Relaxed surfaces of BeAs2Si3 (I-4m2)

Miller indices refer to the conventional cell with roughly a = 3.8 Å, c = 16.1 Å. A slab's termination, or an adsorbate's site, needn't be the most stable one. Unless it was free, the lattice is the bulk crystal's, which may come from another functional.

A (001) slab (8 As, 4 Be and 12 Si atoms), relaxed in r2SCAN:
24
Lattice="5.3831 0 0 0 5.3831 0 0 0 29.9205" pbc="T T F"
Be 0 0 8.036
As 1.474 1.474 8.082
As 3.909 3.909 8.082
Si 2.692 0 9.576
Si 0 2.692 9.576
Si 4.037 1.346 10.951
Si 1.346 4.037 10.951
Si 0 0 12.312
Si 2.692 2.692 12.314
As 1.345 1.345 13.755
As 4.038 4.038 13.755
Be 2.692 0 14.96
Be 0 2.692 14.96
As 4.037 1.346 16.165
As 1.346 4.037 16.165
Si 0 0 17.607
Si 2.692 2.692 17.609
Si 1.346 1.346 18.969
Si 4.037 4.037 18.969
Si 2.692 0 20.344
Si 0 2.692 20.344
As 4.166 1.217 21.839
As 1.217 4.166 21.839
Be 2.692 2.692 21.885

A (001) slab (8 As, 4 Be and 12 Si atoms), relaxed in r2SCAN with the first 8 atoms held:
24
Lattice="3.8064 0 0 0 7.6128 0 0 0 28.7147" pbc="T T F"
Si 0 0 12.313
Si 0 3.806 12.313
As 1.903 0 13.754
As 1.903 3.806 13.754
Be 1.903 1.903 14.96
Be 1.903 5.71 14.96
As 0 1.903 16.166
As 0 5.71 16.166
Be 0 4.66 7.608
Be 0 6.758 7.606
As 1.903 0.056 8.128
As 1.903 3.751 8.133
Si 1.903 5.712 9.543
Si 1.903 1.901 9.615
Si 0 5.709 10.943
Si 0 1.904 10.962
Si 0 0 17.539
Si 0 3.806 17.682
Si 1.903 7.611 18.831
Si 1.903 3.805 19.115
Si 1.903 1.747 20.333
Si 1.903 5.863 20.334
As 0 1.28 21.772
As 0 6.329 21.773

A (116) slab (12 As, 6 Be and 18 Si atoms), relaxed in r2SCAN:
36
Lattice="5.3831 0 0 0 11.3808 0 0 0 23.5496" pbc="T T F"
Si 3.925 5.748 6.751
As 3.965 1.846 6.858
As 4.053 9.522 6.929
Be 5.109 0.007 7.48
Si 5.023 3.842 7.47
Si 5.128 7.621 7.518
As 1.438 11.254 8.835
Si 2.744 1.858 8.897
Si 1.431 3.785 8.924
Si 2.818 5.668 8.857
Be 2.81 9.461 8.871
As 1.492 7.649 9.046
As 4.118 9.373 10.725
Si 4.111 1.869 10.805
Be 0.069 7.554 10.847
Si 0.089 11.336 10.816
Si 0.065 3.798 10.858
As 4.093 5.752 10.892
Si 2.781 1.878 12.733
Be 2.761 5.66 12.702
As 1.402 7.461 12.658
Si 2.756 9.415 12.692
Si 1.42 11.344 12.744
As 1.427 3.841 12.825
As 4.183 5.564 14.504
Si 4.123 9.429 14.626
As 4.13 1.96 14.715
Be 0.118 3.753 14.678
Si 0.126 7.546 14.693
Si 0.053 11.355 14.653
Si 2.436 5.593 16.032
Be 2.417 1.826 16.07
Si 2.331 9.372 16.08
As 1.362 3.692 16.62
As 1.274 11.368 16.691
Si 1.234 7.466 16.798

A (114) slab (20 As, 10 Be and 30 Si atoms), relaxed in r2SCAN:
60
Lattice="5.3831 0 0 0 19.3186 0 0 0 25.0541" pbc="T T F"
Si 4.692 11.402 7.138
As 4.049 7.104 7.455
As 1.121 16.822 7.634
Si 5.136 9.212 7.786
As 4.235 3.269 8.198
Si 1.891 18.974 8.188
Be 5.187 5.295 8.332
As 1.163 12.842 8.379
Be 2.16 14.931 8.384
Si 2.915 11.222 8.778
Si 0.185 1.385 8.888
Si 1.569 9.317 9.17
Si 3.972 19.02 9.245
Si 2.81 7.381 9.464
Si 5.17 17.026 9.573
As 1.51 5.396 9.727
As 3.915 15.006 9.819
Be 2.904 3.586 10.083
Be 0.009 13.295 10.29
As 1.459 1.945 10.801
As 4.069 11.582 10.812
Si 0.08 9.662 11.024
Si 2.688 19.281 11.193
Si 4.126 7.743 11.357
Si 1.292 17.389 11.437
Si 0.107 5.854 11.65
Si 2.7 15.529 11.816
As 4.125 3.925 11.977
As 1.361 13.582 12.067
Be 0.04 2.159 12.527
Be 2.683 11.819 12.527
As 1.361 10.055 12.987
As 4.125 0.393 13.077
Si 2.7 8.109 13.238
Si 0.107 17.784 13.404
Si 1.292 6.248 13.618
Si 4.126 15.895 13.697
Si 2.688 4.356 13.861
Si 0.08 13.976 14.031
As 4.069 12.056 14.242
As 1.459 2.374 14.253
Be 0.009 10.343 14.764
Be 2.904 0.732 14.971
As 3.915 8.632 15.235
As 1.51 18.241 15.327
Si 5.17 6.611 15.481
Si 2.81 16.257 15.59
Si 3.972 4.617 15.809
Si 1.569 14.32 15.884
Si 0.185 2.934 16.166
Si 2.915 12.415 16.276
Be 2.16 8.706 16.67
As 1.163 10.796 16.676
Be 5.187 18.342 16.722
As 4.235 1.05 16.856
Si 1.891 4.664 16.866
Si 5.136 14.425 17.268
As 1.121 6.815 17.42
As 4.049 16.533 17.599
Si 4.692 12.236 17.916
